Relaxed structures from a DFT study of these cases:
- an O vacancy with added 2 F near the interface of amorphous SiO2 on amorphous InGaZnO4
- an O vacancy near the interface of amorphous SiO2 on amorphous InGaZnO4

They can include metastable forms and reference structures, such as a clean host or a free molecule. Learned potentials proposed many of the starting structures, and made any amorphous part.

A periodic cell (F2Ga20In20O149Si35Zn20, charge +1, net moment 1 μB), relaxed in r2SCAN:
246
Lattice="11 0 0 0 11 0 0 0 26.3236" pbc="T T T"
Si 9.359 10.108 0.077
O 7.661 9.98 0.153
O 4.718 10.29 0.18
O 6.736 1.897 0.416
O 9.791 0.564 0.498
O 1.58 7.469 0.547
Zn 8.853 2.156 0.619
O 4.653 3.747 0.587
Zn 0.48 5.786 0.578
Ga 6.306 0.155 0.726
O 2.129 2.5 0.742
O 2.048 10.404 0.825
In 5.439 5.802 0.935
O 9.582 6.009 1.039
O 10.044 9.032 1.117
O 6.7 7.464 1.162
In 8.695 7.593 1.919
Ga 0.945 8.773 1.873
Zn 3.032 3.886 1.953
In 1.878 1.013 2.204
O 9.098 3.238 2.197
O 1.101 4.751 2.204
O 6.097 10.821 2.501
Zn 4.62 9.426 2.636
O 4.341 5.434 2.683
O 2.716 8.491 2.832
Ga 10.728 3.642 2.889
O 10.966 7.528 3.09
O 6.058 2.887 3.181
O 0.738 10.289 3.157
O 3.516 10.963 3.309
O 0.521 2.076 3.422
O 3.201 2.572 3.43
Zn 7.903 2.499 3.475
Zn 3.694 7.031 3.72
O 8.202 8.582 3.692
Ga 5.598 4.554 3.787
O 7.061 5.677 3.921
Zn 0.834 5.957 3.863
Zn 7.42 10.317 3.883
In 5.051 1.244 3.971
O 5.161 8.271 4.208
Ga 2.264 9.864 4.151
O 8.589 0.849 4.252
O 10.39 4.58 4.519
In 10.669 0.631 4.698
Zn 6.848 7.452 4.848
In 9.993 8.213 4.815
O 2.438 6.186 4.922
Ga 2.574 2.251 5.134
O 6.162 10.944 5.285
O 1.801 0.597 5.414
O 4.81 4.649 5.448
In 8.437 5 5.383
O 7.319 3.209 5.613
O 2.711 9.032 5.704
O 10.711 9.841 5.789
O 4.29 1.947 5.905
O 8.616 7.022 5.916
Zn 5.023 9.344 5.922
O 0.207 7.015 6.135
O 10.104 1.913 6.323
O 1.9 3.586 6.276
Zn 10.891 3.7 6.337
Ga 3.186 5.024 6.255
In 7.92 1.277 6.355
Ga 1.916 7.553 6.492
Ga 5.665 3.547 6.72
O 6.217 7.971 6.894
In 2.052 10.511 7.244
O 9.44 4.803 7.316
O 8.272 10.479 7.305
O 3.023 6.409 7.437
Ga 10.023 6.659 7.546
Ga 4.569 1.004 7.594
O 4.291 10.189 7.559
O 6.175 1.882 7.655
O 6.594 4.938 7.702
Zn 10.113 9.848 7.65
Ga 7.55 8.866 7.779
O 4.029 3.937 7.864
O 1.584 8.638 8.165
O 2.827 1.289 8.257
Zn 10.382 1.687 8.316
Zn 5.692 6.654 8.33
O 0.389 0.056 8.437
Ga 2.407 3.08 8.375
O 9.22 8.161 8.371
O 8.505 2.226 8.537
Ga 7.997 4.055 8.578
O 0.574 3.283 8.695
O 0.35 6.173 8.828
In 2.305 6.971 9.384
Ga 6.853 1.511 9.513
O 4.379 7.666 9.456
O 6.89 9.236 9.483
O 5.118 0.726 9.734
Zn 4.84 4.147 9.745
Ga 10.811 4.654 9.707
In 4.813 9.636 9.702
Zn 0.974 9.637 9.933
O 6.616 3.359 9.979
O 8.957 4.859 9.979
O 3.13 3.087 10.197
O 6.373 6.284 10.388
O 3.574 5.588 10.532
O 2.869 10.085 10.639
In 3.112 1.113 10.707
O 10.28 10.301 10.671
In 8.501 9.284 10.753
O 7.767 0.878 11.035
O 1.438 8.018 11.094
Ga 7.971 5.927 11.179
O 0.639 4.997 11.312
Ga 4.824 6.803 11.267
O 9.982 2.646 11.38
Zn 2.491 4.304 11.53
Ga 10.534 0.891 11.611
O 9.073 7.323 11.62
In 7.94 2.926 11.729
O 1.302 1.384 11.826
O 4.795 8.553 12.033
In 0.246 6.886 12.359
O 5.795 2.611 12.475
O 7.59 4.808 12.589
O 7.545 9.41 12.625
Zn 10.908 3.782 12.717
In 2.75 8.978 12.681
O 3.717 0.901 12.791
O 4.572 5.835 13.05
Zn 7.936 0.299 13.063
O 9.963 0.056 13.216
Si 5.105 1.443 13.413
O 2.416 4.305 13.411
O 2.215 6.995 13.465
Ga 5.798 9.222 13.533
O 10.342 5.463 13.608
Zn 8.553 7.974 13.554
O 10.456 8.421 13.635
O 6.034 0.162 13.703
O 8.375 2.14 13.701
In 5.922 4.373 13.833
O 1.381 10.225 13.804
In 1.91 1.38 13.855
Si 3.113 5.694 13.889
Si 10.79 9.937 14.073
F 0.216 2.562 14.156
O 4.814 2.622 14.515
O 6.745 7.896 14.5
O 4.095 9.255 14.51
Si 9.854 5.464 15.146
Si 8.625 2.583 15.226
O 8.736 6.659 15.348
O 9.204 4.047 15.452
O 6.395 5.374 15.479
O 3.504 5.609 15.464
Si 7.094 6.777 15.648
O 10.26 10.096 15.598
O 2.512 1.75 15.72
F 7.134 2.747 15.735
O 9.46 1.549 16.129
O 0.109 5.67 16.116
Si 4.057 9.597 16.122
O 5.287 10.616 16.345
Si 9.376 0.001 16.608
O 7.799 10.651 16.569
O 2.712 10.319 16.656
O 4.441 3.611 16.994
Si 3.655 5.021 16.975
Si 2.508 0.896 17.077
O 6.77 7.32 17.133
O 4.335 8.318 17.051
Si 6.444 0.068 17.363
O 2.151 4.864 17.586
Si 0.638 5.441 17.618
O 6.239 1.633 17.673
O 1.135 1.079 17.902
Si 5.334 7.374 17.908
Si 4.895 2.459 18.034
O 4.541 5.973 17.95
O 3.683 1.383 18.091
O 9.918 10.761 18.102
O 0.604 6.918 18.28
O 10.647 4.475 18.467
O 6.423 10.329 18.79
Si 10.937 0.726 18.912
O 10.068 2.037 19.284
O 5.697 7.924 19.398
O 5.234 3.141 19.457
O 2.572 7.959 19.683
Si 10.362 3.541 19.762
Si 1.077 7.334 19.751
Si 5.81 9.452 19.979
O 0.491 0.027 20.249
O 0.092 8.434 20.409
O 4.283 9.844 20.365
O 3.094 4.213 20.484
O 0.671 3.465 20.704
Si 4.653 3.916 20.725
O 9.124 4.09 20.678
O 1.111 6.023 20.691
Si 3.27 8.725 20.933
O 5.341 5.367 20.954
Si 1.699 4.603 21.164
Si 0.581 9.753 21.228
O 6.648 9.665 21.336
O 2.1 9.491 21.743
O 4.008 7.604 21.852
O 4.872 3.024 22.056
Si 5.025 6.389 22.166
Si 8.795 3.964 22.26
O 7.48 3.064 22.509
O 10.691 9.988 22.533
O 6.455 7.002 22.561
O 6.002 0.838 22.808
O 1.879 4.696 22.76
Si 6.659 10.359 22.821
O 8.907 8.079 22.855
Si 6.056 2.433 22.982
O 10.116 3.402 23.009
O 8.546 5.427 22.975
Si 7.893 6.895 23.247
O 8.229 10.62 23.154
O 4.376 5.508 23.393
Si 9.406 9.549 23.37
Si 2.916 5.021 23.942
O 5.969 9.435 23.934
O 5.76 2.849 24.527
Si 10.554 3.418 24.574
O 0.723 2.327 24.817
O 2.967 3.655 24.822
O 2.374 6.309 24.779
O 7.675 6.939 24.868
O 9.779 9.537 24.939
O 2.849 9.062 25.106
O 2.977 0.891 25.166
O 10.9 4.907 25.178
O 9.125 3.156 25.34
Si 2.224 2.337 25.446
In 8.73 5.254 25.68
Si 2.779 7.552 25.738
In 6.232 8.43 25.657
Si 3.14 10.447 25.938
Si 5.946 3.202 26.091
O 4.34 7.272 26.208
O 6.876 4.548 26.296

A periodic cell (F2Ga20In20O149Si35Zn20, charge +1, net moment 1 μB), relaxed in r2SCAN:
246
Lattice="11 0 0 0 11 0 0 0 26.3236" pbc="T T T"
O 6.87 4.515 0.009
Si 9.318 10.068 0.134
O 7.625 9.945 0.218
O 4.71 10.262 0.175
O 6.72 1.868 0.429
O 9.764 0.534 0.499
Zn 8.837 2.132 0.628
O 4.638 3.718 0.594
Zn 0.451 5.77 0.596
O 1.554 7.452 0.55
Ga 6.279 0.135 0.754
O 2.132 2.477 0.762
O 2.046 10.383 0.844
In 5.408 5.773 0.928
O 9.547 6.003 1.032
O 6.636 7.453 1.194
O 10.011 9.019 1.194
In 8.632 7.562 1.921
Ga 0.931 8.739 1.892
Zn 3.022 3.859 1.976
In 1.89 0.987 2.225
O 9.089 3.212 2.209
O 1.089 4.725 2.212
O 6.075 10.8 2.531
O 4.329 5.404 2.692
Zn 4.626 9.389 2.676
O 2.731 8.457 2.842
Ga 10.723 3.61 2.893
O 10.994 7.487 3.106
O 6.045 2.854 3.194
O 0.742 10.254 3.181
O 3.513 10.934 3.348
O 0.512 2.042 3.421
O 3.184 2.542 3.459
Zn 7.895 2.486 3.495
Zn 3.704 6.997 3.739
O 8.191 8.561 3.699
Ga 5.597 4.529 3.789
O 7.057 5.654 3.921
Zn 0.846 5.916 3.88
Zn 7.427 10.302 3.887
In 5.047 1.218 4.01
Ga 2.267 9.817 4.16
O 8.593 0.834 4.272
O 5.16 8.243 4.256
O 10.396 4.541 4.53
In 10.67 0.61 4.702
In 9.991 8.178 4.801
O 2.447 6.154 4.945
Zn 6.853 7.426 4.876
Ga 2.569 2.221 5.172
O 6.191 10.922 5.309
In 8.441 4.975 5.383
O 1.774 0.574 5.462
O 4.811 4.611 5.452
O 7.334 3.185 5.61
O 2.695 9.009 5.724
O 10.663 9.824 5.788
O 4.274 1.903 5.931
O 8.616 6.991 5.899
Zn 5.052 9.332 5.96
O 0.209 6.998 6.131
O 1.898 3.568 6.306
Zn 10.893 3.675 6.346
Ga 3.201 4.998 6.287
In 7.924 1.252 6.37
O 10.133 1.868 6.363
Ga 1.918 7.517 6.486
Ga 5.683 3.541 6.735
O 6.24 7.969 6.937
O 9.455 4.785 7.315
In 2.073 10.485 7.271
O 8.251 10.513 7.445
O 3.027 6.404 7.454
Ga 10.035 6.632 7.546
Ga 4.563 0.992 7.645
O 6.177 1.874 7.641
Zn 10.101 9.806 7.624
O 4.287 10.173 7.576
O 6.604 4.948 7.69
Ga 7.56 8.855 7.847
O 4.037 3.93 7.869
O 1.553 8.65 8.173
O 2.788 1.266 8.266
O 9.248 8.145 8.335
Zn 10.362 1.718 8.367
Ga 2.417 3.068 8.4
Zn 5.703 6.658 8.374
O 0.294 0.029 8.544
O 8.506 2.253 8.527
Ga 7.995 4.079 8.595
O 0.587 3.269 8.755
O 0.373 6.148 8.817
In 2.305 6.958 9.4
Ga 6.874 1.502 9.483
O 4.366 7.668 9.479
O 6.9 9.165 9.556
O 5.127 0.724 9.698
Ga 10.798 4.66 9.733
In 4.824 9.629 9.749
Zn 4.867 4.177 9.772
O 6.638 3.346 9.953
O 8.95 4.922 9.973
Zn 1.039 9.61 9.957
O 3.188 3.094 10.192
O 6.33 6.227 10.405
O 3.545 5.594 10.564
O 2.866 10.124 10.619
O 10.446 10.471 10.719
In 3.172 1.138 10.793
In 8.476 9.57 10.822
O 7.808 0.768 10.95
O 1.437 8.029 11.091
Ga 7.962 5.981 11.211
O 9.985 2.689 11.328
O 0.604 5.04 11.346
Ga 4.807 6.803 11.31
Zn 2.415 4.29 11.489
O 9.044 7.422 11.611
In 7.93 2.918 11.705
Ga 10.764 1.076 11.785
O 1.467 1.7 11.968
O 4.8 8.581 12.041
In 0.219 6.946 12.382
O 5.976 2.523 12.494
O 7.588 4.805 12.583
Zn 10.763 3.86 12.731
In 2.773 9.039 12.724
O 7.549 9.49 12.685
O 3.807 0.817 12.772
Zn 7.936 0.355 13.15
O 4.568 5.808 13.061
O 9.979 10.98 13.078
Si 5.139 1.476 13.437
O 2.432 4.287 13.415
O 2.215 6.979 13.438
O 10.294 5.526 13.637
Zn 8.536 8.007 13.554
Ga 5.794 9.279 13.573
O 8.588 2.133 13.652
O 10.436 8.427 13.702
O 1.402 10.213 13.719
O 6.077 0.204 13.829
In 5.861 4.246 13.847
Si 3.123 5.71 13.897
In 2.331 2.124 13.999
F 0.242 2.645 14.111
Si 10.859 9.954 14.05
O 6.713 7.87 14.432
O 4.508 2.57 14.465
O 4.104 9.255 14.532
Si 8.623 2.612 15.187
Si 9.796 5.506 15.176
O 6.352 5.357 15.432
O 8.684 6.69 15.392
F 7.041 2.711 15.45
O 9.114 4.094 15.463
O 3.454 5.61 15.477
O 10.275 10.241 15.537
Si 7.027 6.769 15.607
O 2.064 1.894 15.959
O 0.06 5.672 16.14
Si 4.022 9.637 16.134
O 9.375 1.627 16.196
O 5.302 10.577 16.383
Si 9.377 0.054 16.605
O 2.692 10.419 16.592
O 7.813 10.646 16.565
O 4.43 3.654 17.012
Si 3.617 5.041 17
O 6.663 7.357 17.065
O 4.213 8.351 17.081
Si 2.432 0.939 17.167
Si 6.462 0.092 17.355
O 6.274 1.683 17.57
O 2.113 4.875 17.604
Si 0.599 5.447 17.639
Si 5.261 7.42 17.89
O 3.733 1.385 18.047
Si 4.92 2.474 17.999
O 4.484 6.012 17.968
O 9.931 10.772 18.082
O 1.239 0.95 18.252
O 0.576 6.925 18.302
O 10.605 4.482 18.486
O 6.443 10.422 18.821
Si 10.873 0.691 19.029
O 10.01 2.037 19.291
O 5.283 3.113 19.444
O 5.691 7.979 19.359
O 2.566 8.002 19.667
Si 10.322 3.536 19.772
Si 1.1 7.318 19.764
Si 5.82 9.494 19.969
O 4.294 9.881 20.366
O 0.193 10.984 20.435
O 3.081 4.047 20.478
O 0.103 8.361 20.492
O 0.631 3.442 20.708
Si 4.658 3.86 20.709
O 9.105 4.102 20.71
O 1.215 5.979 20.652
O 5.252 5.356 20.921
Si 3.271 8.765 20.916
Si 1.712 4.534 21.148
Si 0.539 9.693 21.32
O 6.66 9.657 21.333
O 2.107 9.549 21.716
O 3.994 7.626 21.834
O 4.916 2.996 22.052
Si 4.977 6.379 22.14
Si 8.796 3.937 22.291
O 7.508 3.004 22.535
O 6.429 6.947 22.524
O 1.872 4.651 22.747
O 10.763 9.809 22.711
Si 6.689 10.326 22.826
O 6.026 0.803 22.851
O 8.866 8.012 22.892
Si 6.075 2.4 23
O 10.128 3.39 23.027
O 8.508 5.376 23.05
O 8.268 10.571 23.151
Si 7.831 6.847 23.272
O 4.34 5.508 23.379
Si 9.393 9.458 23.438
Si 2.889 5.005 23.936
O 6.004 9.386 23.928
O 5.761 2.84 24.536
Si 10.549 3.395 24.596
O 0.716 2.304 24.847
O 2.951 3.647 24.835
O 2.336 6.297 24.766
O 7.582 6.893 24.889
O 9.694 9.425 25.02
O 2.828 9.047 25.113
O 2.972 0.876 25.183
O 10.889 4.884 25.203
O 9.115 3.129 25.35
Si 2.221 2.323 25.464
In 8.707 5.229 25.669
Si 2.747 7.531 25.732
In 6.186 8.418 25.678
Si 3.127 10.428 25.947
Si 5.938 3.176 26.105
O 4.305 7.241 26.202

A periodic cell (F2Ga20In20O149Si35Zn20, charge +2), relaxed in r2SCAN:
246
Lattice="11 0 0 0 11 0 0 0 26.3236" pbc="T T T"
Si 9.328 10.081 0.112
O 7.636 9.951 0.185
O 4.712 10.258 0.185
O 6.732 1.876 0.417
O 9.76 0.54 0.533
O 1.565 7.454 0.532
Zn 8.841 2.146 0.629
O 4.653 3.724 0.583
Zn 0.46 5.774 0.573
Ga 6.293 0.14 0.73
O 2.145 2.478 0.745
O 2.043 10.377 0.825
In 5.419 5.778 0.9
O 9.552 5.999 1.012
O 6.629 7.471 1.182
O 10.018 9.018 1.161
Zn 3.039 3.86 1.95
In 8.629 7.566 1.881
Ga 0.948 8.749 1.859
In 1.9 0.99 2.202
O 9.095 3.222 2.212
O 1.102 4.729 2.191
O 6.099 10.806 2.511
Zn 4.644 9.392 2.624
O 4.345 5.413 2.674
O 2.765 8.462 2.816
Ga 10.74 3.618 2.88
O 0.022 7.494 3.078
O 6.062 2.864 3.181
O 0.761 10.251 3.163
O 3.535 10.939 3.315
O 0.515 2.04 3.392
O 3.199 2.549 3.441
Zn 7.906 2.497 3.502
Zn 3.726 7.004 3.716
O 8.205 8.565 3.671
Ga 5.609 4.54 3.768
Zn 0.873 5.922 3.849
O 7.073 5.66 3.911
Zn 7.449 10.305 3.859
In 5.062 1.222 3.978
Ga 2.293 9.82 4.13
O 5.187 8.252 4.241
O 8.603 0.837 4.266
O 10.421 4.544 4.521
In 10.694 0.612 4.681
In 10.013 8.182 4.764
O 2.464 6.167 4.928
Zn 6.878 7.433 4.858
Ga 2.597 2.229 5.155
O 6.216 10.921 5.285
O 1.797 0.584 5.429
O 4.83 4.618 5.436
In 8.464 4.977 5.364
O 7.36 3.184 5.594
O 2.712 9.019 5.702
O 10.628 9.836 5.762
O 4.306 1.906 5.911
O 8.63 6.997 5.866
Zn 5.067 9.331 5.936
O 0.221 7.013 6.112
O 10.139 1.879 6.346
O 1.926 3.572 6.295
Zn 10.918 3.686 6.34
Ga 3.222 5.009 6.268
In 7.942 1.249 6.359
Ga 1.936 7.523 6.463
Ga 5.703 3.546 6.716
O 6.265 7.975 6.919
In 2.101 10.498 7.244
O 9.472 4.797 7.304
O 3.049 6.414 7.434
Ga 10.053 6.647 7.529
O 4.322 10.176 7.546
O 8.25 10.537 7.483
Ga 4.596 0.996 7.624
O 6.209 1.879 7.628
Zn 10.111 9.832 7.614
O 6.628 4.946 7.676
O 4.065 3.941 7.859
Ga 7.573 8.864 7.852
O 1.581 8.648 8.157
O 2.837 1.281 8.259
Zn 10.403 1.69 8.343
Zn 5.71 6.651 8.346
O 9.265 8.155 8.316
O 0.383 0.036 8.44
Ga 2.441 3.08 8.378
O 8.55 2.249 8.534
Ga 8.018 4.074 8.581
O 0.604 3.273 8.729
O 0.385 6.158 8.801
In 2.312 6.983 9.376
Ga 6.894 1.493 9.464
O 4.387 7.667 9.46
O 6.916 9.136 9.569
O 5.15 0.712 9.683
Ga 10.81 4.666 9.701
In 4.838 9.626 9.739
Zn 4.887 4.184 9.759
O 6.658 3.333 9.937
Zn 0.979 9.639 9.905
O 8.962 4.909 9.972
O 3.2 3.101 10.185
O 6.315 6.185 10.393
O 3.53 5.612 10.541
O 2.853 10.111 10.584
In 3.153 1.13 10.735
O 10.405 10.409 10.733
In 8.513 9.526 10.816
O 7.799 0.768 10.966
O 1.406 8.055 11.064
Ga 7.951 5.96 11.199
O 9.983 2.632 11.34
O 0.592 5.03 11.331
Ga 4.804 6.801 11.293
Zn 2.41 4.309 11.456
O 9.017 7.402 11.626
In 7.936 2.911 11.691
Ga 10.727 0.978 11.762
O 1.437 1.638 11.929
O 4.795 8.584 12.023
In 0.212 6.946 12.37
O 5.952 2.519 12.461
O 7.585 4.79 12.578
O 3.801 0.805 12.73
Zn 10.752 3.833 12.702
In 2.75 9.055 12.687
O 7.569 9.499 12.699
O 4.573 5.801 13.036
O 9.969 0.044 13.203
Zn 7.974 0.335 13.2
Si 5.132 1.456 13.398
O 2.445 4.269 13.379
O 2.217 6.968 13.393
O 10.301 5.508 13.62
Zn 8.537 7.993 13.567
Ga 5.774 9.269 13.557
O 8.523 2.149 13.657
O 10.429 8.44 13.684
O 1.392 10.22 13.727
O 6.081 0.195 13.799
In 5.868 4.247 13.826
In 2.301 2.091 13.909
Si 3.122 5.697 13.867
F 0.253 2.661 14.118
Si 10.848 9.96 14.088
O 4.511 2.559 14.429
O 6.7 7.857 14.402
O 4.09 9.262 14.511
Si 8.607 2.61 15.2
Si 9.8 5.497 15.157
O 8.674 6.683 15.345
O 6.341 5.352 15.418
O 3.451 5.599 15.447
F 7.032 2.724 15.49
O 9.118 4.087 15.461
Si 7.019 6.763 15.59
O 10.3 10.181 15.603
O 2.178 1.906 15.901
O 0.05 5.69 16.129
Si 4.017 9.636 16.118
O 9.382 1.6 16.166
O 5.291 10.588 16.356
O 7.803 10.642 16.541
Si 9.372 0.034 16.614
O 2.686 10.418 16.584
O 4.429 3.645 16.991
Si 3.613 5.034 16.974
O 6.659 7.36 17.04
Si 2.443 0.94 17.143
O 4.215 8.353 17.062
Si 6.453 0.084 17.341
O 6.259 1.671 17.574
O 2.107 4.867 17.572
Si 0.6 5.458 17.626
O 4.483 6.007 17.937
Si 5.258 7.416 17.875
Si 4.915 2.48 17.998
O 1.175 1.016 18.128
O 3.713 1.394 18.053
O 9.889 10.79 18.112
O 0.596 6.935 18.287
O 10.604 4.498 18.476
O 6.439 10.4 18.797
Si 10.865 0.725 19.005
O 10.004 2.062 19.296
O 5.689 7.968 19.344
O 5.275 3.127 19.434
O 2.579 7.994 19.668
Si 10.324 3.563 19.771
Si 1.101 7.334 19.754
Si 5.821 9.483 19.957
O 0.299 0.024 20.38
O 4.298 9.877 20.356
O 3.086 4.104 20.453
O 0.109 8.402 20.453
O 0.642 3.461 20.694
Si 4.657 3.884 20.7
O 9.111 4.133 20.71
O 1.186 6.003 20.659
O 5.279 5.367 20.917
Si 3.281 8.76 20.918
Si 1.713 4.562 21.137
Si 0.563 9.724 21.287
O 6.665 9.651 21.318
O 2.116 9.54 21.721
O 4.013 7.629 21.837
O 4.9 3.013 22.04
Si 5 6.386 22.139
Si 8.797 3.953 22.288
O 7.496 3.036 22.523
O 6.451 6.958 22.526
O 10.746 9.875 22.65
O 1.886 4.656 22.735
O 6.022 0.817 22.803
Si 6.679 10.338 22.804
O 8.891 8.034 22.887
Si 6.066 2.411 22.976
O 10.124 3.383 23.019
O 8.529 5.39 23.069
O 8.253 10.586 23.143
Si 7.856 6.87 23.27
O 4.36 5.511 23.376
Si 9.402 9.495 23.41
Si 2.906 5.005 23.922
O 5.982 9.414 23.914
O 5.757 2.826 24.521
Si 10.562 3.386 24.581
O 0.73 2.299 24.83
O 2.965 3.646 24.82
O 2.344 6.292 24.754
O 7.608 6.925 24.888
O 9.735 9.487 24.988
O 2.839 9.047 25.095
O 2.988 0.873 25.173
O 10.898 4.879 25.186
Si 2.236 2.322 25.446
O 9.134 3.122 25.35
In 8.719 5.233 25.634
Si 2.757 7.53 25.711
In 6.184 8.426 25.651
Si 3.133 10.424 25.932
Si 5.947 3.179 26.082
O 4.315 7.243 26.18
O 6.879 4.522 26.296

A periodic cell (F2Ga20In20O149Si35Zn20), relaxed in r2SCAN:
246
Lattice="11 0 0 0 11 0 0 0 26.3236" pbc="T T T"
Si 9.328 10.074 0.109
O 4.745 10.287 0.1
O 7.635 9.959 0.188
O 9.774 0.546 0.445
O 6.736 1.882 0.412
O 1.56 7.473 0.53
Zn 8.853 2.143 0.625
O 4.649 3.728 0.567
Zn 0.461 5.782 0.589
Ga 6.292 0.149 0.737
O 2.151 2.495 0.735
O 2.088 10.416 0.815
In 5.418 5.782 0.916
O 9.557 6.018 1.004
O 6.654 7.455 1.165
O 10.016 9.031 1.174
In 8.648 7.568 1.912
Ga 0.939 8.735 1.899
Zn 3.017 3.876 1.97
In 1.906 1 2.205
O 9.073 3.238 2.191
O 1.087 4.736 2.195
O 6.083 10.79 2.503
O 4.329 5.406 2.669
Zn 4.639 9.386 2.696
O 2.733 8.466 2.83
Ga 10.716 3.619 2.876
O 10.982 7.482 3.083
O 0.755 10.258 3.143
O 6.036 2.855 3.161
O 3.53 10.94 3.321
O 0.482 2.029 3.351
O 3.172 2.547 3.438
Zn 7.891 2.498 3.491
Zn 3.695 7 3.73
O 8.187 8.564 3.676
Ga 5.598 4.528 3.771
O 7.061 5.648 3.892
Zn 0.83 5.919 3.899
Zn 7.433 10.305 3.88
In 5.059 1.217 3.998
O 8.588 0.839 4.245
O 5.165 8.226 4.245
Ga 2.269 9.849 4.155
O 10.398 4.54 4.512
In 10.672 0.624 4.682
In 9.986 8.184 4.788
O 2.45 6.148 4.923
Zn 6.859 7.42 4.866
Ga 2.591 2.228 5.165
O 6.182 10.907 5.284
O 1.792 0.578 5.404
O 4.814 4.614 5.433
In 8.441 4.969 5.371
O 7.333 3.181 5.569
O 2.705 9.016 5.702
O 10.65 9.832 5.747
O 4.296 1.914 5.911
O 8.614 6.984 5.859
Zn 5.051 9.324 5.955
O 0.218 6.992 6.098
O 10.127 1.89 6.32
O 1.91 3.575 6.282
Ga 3.205 5.01 6.271
In 7.955 1.268 6.365
Zn 10.903 3.677 6.358
Ga 1.917 7.54 6.499
Ga 5.683 3.54 6.719
O 6.25 7.968 6.925
O 9.463 4.793 7.295
In 2.074 10.501 7.255
O 3.039 6.409 7.436
O 8.255 10.511 7.412
Ga 10.051 6.635 7.527
Ga 4.58 0.991 7.643
O 6.195 1.875 7.616
Zn 10.118 9.829 7.619
O 4.292 10.175 7.561
O 6.628 4.945 7.651
Ga 7.568 8.86 7.841
O 4.051 3.939 7.861
O 1.572 8.623 8.143
O 2.82 1.293 8.235
O 9.258 8.143 8.29
O 0.384 0.032 8.409
Zn 10.395 1.673 8.354
Ga 2.427 3.078 8.39
Zn 5.715 6.653 8.359
O 8.529 2.245 8.502
Ga 8.004 4.068 8.579
O 0.59 3.278 8.714
O 0.383 6.146 8.796
In 2.308 6.987 9.39
Ga 6.876 1.503 9.464
O 4.381 7.673 9.463
O 6.909 9.172 9.549
O 5.123 0.732 9.672
Ga 10.806 4.66 9.708
In 4.825 9.637 9.742
Zn 4.865 4.17 9.772
O 6.641 3.351 9.921
Zn 0.965 9.652 9.938
O 8.959 4.907 9.957
O 3.173 3.094 10.191
O 6.335 6.218 10.383
O 3.549 5.6 10.545
O 2.854 10.117 10.595
In 3.126 1.132 10.779
In 8.482 9.612 10.818
O 10.388 10.421 10.768
O 7.774 0.784 10.942
O 1.428 8.029 11.079
Ga 7.965 5.963 11.198
O 9.975 2.625 11.34
O 0.593 5.026 11.331
Ga 4.815 6.808 11.287
Zn 2.41 4.312 11.474
O 9.04 7.393 11.617
In 7.924 2.893 11.693
Ga 10.714 0.967 11.799
O 1.423 1.648 11.98
O 4.796 8.585 12.022
In 0.197 6.95 12.363
O 5.947 2.533 12.453
O 7.579 4.79 12.562
Zn 10.743 3.819 12.694
In 2.748 9.033 12.689
O 7.55 9.503 12.682
O 3.799 0.822 12.753
O 4.58 5.819 13.046
Zn 7.976 0.345 13.233
O 9.987 0.075 13.284
Si 5.135 1.479 13.412
O 2.466 4.275 13.394
O 2.212 6.966 13.425
Zn 8.537 8.013 13.527
Ga 5.796 9.283 13.546
O 10.295 5.502 13.619
O 8.533 2.191 13.666
O 10.428 8.44 13.697
O 6.076 0.212 13.814
In 5.86 4.238 13.82
O 1.411 10.187 13.751
Si 3.132 5.706 13.875
In 2.313 2.105 13.969
Si 10.864 9.955 14.108
F 0.265 2.727 14.156
O 6.714 7.87 14.423
O 4.523 2.562 14.46
O 4.109 9.249 14.512
Si 8.637 2.618 15.207
Si 9.809 5.498 15.156
O 6.355 5.348 15.409
O 8.69 6.677 15.37
F 7.071 2.714 15.539
O 9.146 4.091 15.511
O 3.462 5.601 15.461
Si 7.036 6.758 15.581
O 10.345 10.148 15.647
O 2.087 1.864 15.937
O 0.077 5.699 16.115
Si 4.031 9.62 16.11
O 9.42 1.592 16.16
O 5.306 10.567 16.37
O 7.824 10.649 16.524
Si 9.399 0.029 16.608
O 2.704 10.389 16.598
O 4.424 3.635 17.007
Si 3.625 5.03 16.978
Si 2.43 0.912 17.15
O 6.682 7.333 17.051
O 4.235 8.334 17.058
Si 6.476 0.076 17.328
O 6.262 1.654 17.589
O 2.119 4.88 17.591
Si 0.612 5.469 17.61
Si 5.278 7.401 17.867
Si 4.907 2.454 17.993
O 4.497 5.995 17.952
O 3.713 1.373 18.055
O 9.871 10.793 18.129
O 1.216 0.916 18.217
O 0.6 6.948 18.274
O 10.611 4.52 18.473
O 6.488 10.381 18.785
Si 10.861 0.705 19.025
O 10.028 2.071 19.278
O 5.701 7.959 19.343
O 5.275 3.103 19.435
O 2.592 8.025 19.635
Si 1.123 7.346 19.731
Si 10.331 3.571 19.754
Si 5.853 9.476 19.94
O 4.332 9.887 20.342
O 0.198 0.024 20.444
O 3.087 4.064 20.472
O 0.129 8.397 20.453
O 1.237 6.015 20.632
O 0.637 3.482 20.695
Si 4.663 3.861 20.697
O 9.11 4.127 20.695
O 5.266 5.354 20.902
Si 3.297 8.781 20.886
Si 1.721 4.569 21.133
Si 0.563 9.717 21.3
O 6.694 9.65 21.302
O 2.136 9.575 21.681
O 4.008 7.634 21.806
O 4.922 2.998 22.041
Si 4.992 6.388 22.114
Si 8.805 3.95 22.275
O 7.515 3.016 22.512
O 6.446 6.953 22.489
O 1.877 4.688 22.731
O 10.797 9.797 22.7
O 6.054 0.803 22.814
Si 6.722 10.327 22.792
O 8.883 8.016 22.862
Si 6.087 2.4 22.979
O 10.135 3.399 23.011
O 8.516 5.385 23.037
O 8.301 10.578 23.11
Si 7.841 6.86 23.252
O 4.352 5.524 23.357
Si 9.416 9.458 23.415
Si 2.9 5.031 23.919
O 6.045 9.38 23.891
O 5.774 2.829 24.517
Si 10.562 3.41 24.58
O 2.352 6.322 24.747
O 0.733 2.323 24.82
O 2.964 3.669 24.806
O 7.591 6.91 24.864
O 9.702 9.42 24.997
O 2.991 0.9 25.14
O 2.842 9.066 25.086
O 10.902 4.9 25.18
O 9.132 3.141 25.339
Si 2.238 2.343 25.44
In 8.716 5.243 25.649
Si 2.758 7.556 25.719
In 6.193 8.438 25.664
Si 3.152 10.454 25.912
Si 5.949 3.185 26.084
O 4.314 7.259 26.19
O 6.875 4.53 26.293
